Relaxed structures: F-43m CdSe(110) on Fdd2 Ag2O3(010)

3 cells of CdSe(110) on 4 of Ag2O3(010), with [1-1-2] along [001]; the film is strained by −1.0% and −3.2% in the plane and +2.4% along its normal. The learned potential PET-MAD placed the film on the substrate, for up to three pairs of terminations. DFT then relaxed up to 6 Å on each side of the interface, with the rest of the substrate held and the rest of the film rigid, and the same atoms of each slab alone.

The interface (56 Ag, 33 Cd, 84 O and 33 Se atoms), relaxed in r2SCAN+rVV10:
206
Lattice="-7.2418 0 0 0 -10.4777 0 0 0 60.48" pbc="T T F"
O -4.629 -7.849 7.605
O -1.008 -7.849 7.605
O -6.439 -2.61 7.605
O -2.819 -2.61 7.605
Ag -6.013 -6.54 8.076
Ag -2.392 -6.54 8.076
Ag -4.203 -1.301 8.076
Ag -0.582 -1.301 8.076
O -5.64 -10.454 8.351
O -2.019 -10.454 8.351
O -3.829 -5.215 8.351
O -0.208 -5.215 8.351
Ag -4.445 -9.043 9.168
Ag -0.824 -9.043 9.168
Ag -6.256 -3.804 9.168
Ag -2.635 -3.804 9.168
O -6.669 -7.695 9.752
O -3.048 -7.695 9.752
O -4.859 -2.456 9.752
O -1.238 -2.456 9.752
O -4.042 -10.302 10.761
O -0.421 -10.302 10.761
O -5.853 -5.063 10.761
O -2.232 -5.063 10.761
Ag -3.621 -6.485 11.247
Ag 0 -6.485 11.247
Ag -5.431 -1.246 11.247
Ag -1.811 -1.246 11.247
O -4.884 -7.86 11.872
O -1.263 -7.86 11.872
O -6.694 -2.621 11.872
O -3.073 -2.621 11.872
Ag -3.643 -9.258 12.457
Ag -0.022 -9.258 12.457
Ag -5.453 -4.02 12.457
Ag -1.832 -4.02 12.457
O -4.035 -5.419 12.915
O -0.414 -5.419 12.915
O -5.845 -0.18 12.915
O -2.224 -0.18 12.915
O -6.75 -8.039 14.014
O -3.129 -8.039 14.014
O -4.94 -2.8 14.014
O -1.319 -2.8 14.014
Ag -4.522 -6.622 14.475
Ag -0.901 -6.622 14.475
Ag -6.332 -1.383 14.475
Ag -2.712 -1.383 14.475
O -5.774 -5.239 15.077
O -2.153 -5.239 15.077
O -3.964 0 15.077
O -0.343 0 15.077
Ag -6.332 -9.094 15.679
Ag -2.712 -9.094 15.679
Ag -4.522 -3.855 15.679
Ag -0.901 -3.855 15.679
O -4.94 -7.678 16.14
O -1.319 -7.678 16.14
O -6.75 -2.439 16.14
O -3.129 -2.439 16.14
O -5.845 -10.297 17.239
O -2.224 -10.297 17.239
O -4.035 -5.058 17.239
O -0.414 -5.058 17.239
Ag -5.427 -6.475 17.7
Ag -1.806 -6.475 17.7
Ag -7.238 -1.236 17.7
Ag -3.617 -1.236 17.7
O -6.679 -7.858 18.302
O -3.058 -7.858 18.302
O -4.869 -2.619 18.302
O -1.248 -2.619 18.302
Ag -5.427 -9.242 18.904
Ag -1.806 -9.242 18.904
Ag -7.238 -4.003 18.904
Ag -3.617 -4.003 18.904
O -5.845 -5.419 19.365
O -2.224 -5.419 19.365
O -4.035 -0.18 19.365
O -0.414 -0.18 19.365
O -4.94 -8.039 20.464
O -1.319 -8.039 20.464
O -6.75 -2.8 20.464
O -3.129 -2.8 20.464
Ag -6.332 -6.622 20.925
Ag -2.712 -6.622 20.925
Ag -4.522 -1.383 20.925
Ag -0.901 -1.383 20.925
O -3.964 -5.239 21.527
O -0.343 -5.239 21.527
O -5.774 0 21.527
O -2.153 0 21.527
Ag -4.522 -9.094 22.129
Ag -0.901 -9.094 22.129
Ag -6.332 -3.855 22.129
Ag -2.712 -3.855 22.129
O -6.75 -7.678 22.59
O -3.129 -7.678 22.59
O -4.94 -2.439 22.59
O -1.319 -2.439 22.59
O -4.035 -10.297 23.689
O -0.414 -10.297 23.689
O -5.845 -5.058 23.689
O -2.224 -5.058 23.689
Ag -7.229 -6.449 24.133
Ag -3.655 -6.481 24.153
Ag -1.809 -1.251 24.176
Ag -5.401 -1.24 24.202
O -4.873 -7.894 24.822
O -3.065 -2.637 24.763
O -1.317 -7.79 24.883
O -6.634 -2.629 24.865
Ag -1.792 -4.02 25.326
Ag -3.594 -9.299 25.368
Ag -0.055 -9.305 25.404
Ag -5.39 -4.062 25.4
O -4.064 -5.502 25.891
O -0.43 -5.444 25.856
O -2.28 -0.3 25.923
O -5.908 -0.188 25.914
Ag -1.645 -6.882 26.682
O -3.157 -8.194 27.043
O -1.445 -3.053 26.998
O -4.896 -3.033 27.013
Ag -6.866 -1.809 27.195
O -7.143 -8.711 27.355
Ag -4.745 -6.777 27.376
Ag -2.838 -1.698 27.46
Ag -5.411 -9.701 27.895
Ag -1.754 -9.568 28.231
O -6.121 -5.434 28.151
O -3.714 -0.18 28.502
O -1.728 -6.319 28.631
Ag -4.726 -4.085 28.744
Ag -0.914 -4.363 28.871
O -5.071 -7.957 29.064
O -3.149 -2.867 29.166
O -0.097 -0.158 29.346
Cd -7.068 -7.205 29.521
O -6.901 -2.733 29.517
Cd -3.306 -7.017 30.06
Se -0.314 -1.452 30.427
Cd -3.574 -1.157 30.471
O -1.551 -8.047 30.897
Se -4.993 -5.243 30.896
Se -2.125 -9.643 31.685
Se -1.237 -4.436 32.416
Se -5.908 -8.024 32.547
Cd -3.759 -4.003 32.882
Se -4.377 -1.385 32.899
Cd -6.755 -10.4 32.979
Cd -1.035 -6.966 32.965
Cd -0.364 -3.837 34.819
Cd -2.878 -0.219 34.814
Se -2.541 -8.06 34.88
Cd -5.069 -7.319 34.936
Se -5.116 -4.696 35.011
Se -0.434 -1.189 35.034
Se -6.292 -8.092 37.127
Cd -1.526 -7.228 37.128
Se -1.464 -4.599 37.127
Cd -3.939 -3.735 37.128
Se -3.878 -1.107 37.127
Cd -6.353 -0.242 37.128
Se -2.671 -8.092 39.339
Cd -5.146 -7.228 39.339
Se -5.085 -4.599 39.339
Cd -0.319 -3.735 39.339
Se -0.257 -1.107 39.339
Cd -2.732 -0.242 39.339
Se -6.292 -8.092 41.55
Se -1.464 -4.599 41.55
Se -3.878 -1.107 41.55
Cd -1.526 -7.228 41.551
Cd -3.939 -3.735 41.551
Cd -6.353 -0.242 41.551
Se -2.671 -8.092 43.761
Cd -5.146 -7.228 43.762
Se -5.085 -4.599 43.761
Cd -0.319 -3.735 43.762
Se -0.257 -1.107 43.761
Cd -2.732 -0.242 43.762
Se -6.292 -8.092 45.972
Cd -1.526 -7.228 45.973
Se -1.464 -4.599 45.972
Cd -3.939 -3.735 45.973
Se -3.878 -1.107 45.972
Cd -6.353 -0.242 45.973
Cd -5.115 -7.196 48.129
Cd -0.287 -3.703 48.129
Cd -2.701 -0.211 48.129
Se -2.634 -8.059 48.221
Se -5.048 -4.567 48.221
Se -0.22 -1.074 48.221
Se -6.285 -8.093 50.317
Se -1.457 -4.6 50.317
Se -3.871 -1.108 50.317
Cd -1.523 -7.235 50.515
Cd -3.937 -3.742 50.515
Cd -6.351 -0.25 50.515
Cd -2.356 -10.425 52.052
Cd -4.77 -6.933 52.052
Cd -7.184 -3.44 52.052
Se -2.542 -7.976 52.804
Se -4.955 -4.483 52.804
Se -0.128 -0.991 52.804

The strained slab of F-43m CdSe(110) alone (33 Cd and 33 Se atoms), relaxed in r2SCAN+rVV10:
66
Lattice="-7.2418 0 0 0 -10.4777 0 0 0 35.84" pbc="T T F"
Se -2.591 -8.15 6.667
Se -5.005 -4.658 6.667
Se -0.178 -1.165 6.667
Cd -4.822 -7.108 7.419
Cd -7.236 -3.615 7.419
Cd -2.408 -0.123 7.419
Cd -1.574 -7.399 8.953
Cd -3.988 -3.906 8.953
Cd -6.402 -0.413 8.953
Se -6.339 -8.258 9.155
Se -1.512 -4.766 9.155
Se -3.925 -1.273 9.155
Se -2.689 -8.223 11.248
Se -5.103 -4.731 11.248
Se -0.275 -1.238 11.248
Cd -5.166 -7.359 11.343
Cd -0.338 -3.867 11.343
Cd -2.752 -0.374 11.343
Se -6.353 -8.252 13.496
Cd -1.587 -7.388 13.497
Se -1.526 -4.76 13.496
Cd -4.001 -3.895 13.497
Se -3.939 -1.267 13.496
Cd -6.415 -0.403 13.497
Se -2.732 -8.252 15.707
Cd -5.208 -7.388 15.708
Se -5.146 -4.76 15.707
Cd -0.38 -3.895 15.708
Se -0.319 -1.267 15.707
Cd -2.794 -0.403 15.708
Se -6.353 -8.252 17.919
Cd -1.587 -7.388 17.919
Se -1.526 -4.76 17.919
Cd -4.001 -3.895 17.919
Se -3.939 -1.267 17.919
Cd -6.415 -0.403 17.919
Se -2.732 -8.252 20.13
Cd -5.208 -7.388 20.131
Se -5.146 -4.76 20.13
Cd -0.38 -3.895 20.131
Se -0.319 -1.267 20.13
Cd -2.794 -0.403 20.131
Se -6.353 -8.252 22.341
Cd -1.587 -7.388 22.342
Se -1.526 -4.76 22.341
Cd -4.001 -3.895 22.342
Se -3.939 -1.267 22.341
Cd -6.415 -0.403 22.342
Cd -5.177 -7.356 24.498
Cd -0.349 -3.864 24.498
Cd -2.763 -0.371 24.498
Se -2.696 -8.22 24.59
Se -5.11 -4.727 24.59
Se -0.282 -1.234 24.59
Se -6.347 -8.253 26.686
Se -1.519 -4.76 26.686
Se -3.933 -1.268 26.686
Cd -1.584 -7.395 26.883
Cd -3.998 -3.902 26.883
Cd -6.412 -0.41 26.883
Cd -4.831 -7.093 28.421
Cd -0.004 -3.6 28.421
Cd -2.417 -0.107 28.421
Se -2.603 -8.136 29.173
Se -5.017 -4.643 29.173
Se -0.189 -1.151 29.173
